Relaxed crystal structures

MnB2O4 (C222), relaxed in r2SCAN+U:
{"group": "C222", "cell": {"a": 9.394, "b": 3.477, "c": 3.502}, "sites": [["Mn", "2a", 0, 0, 0], ["B", "4k", 0.25, 0.25, 0.2593], ["O", "4e", 0.3393, 0, 0], ["O", "4f", 0.1589, 0, 0.5]]}
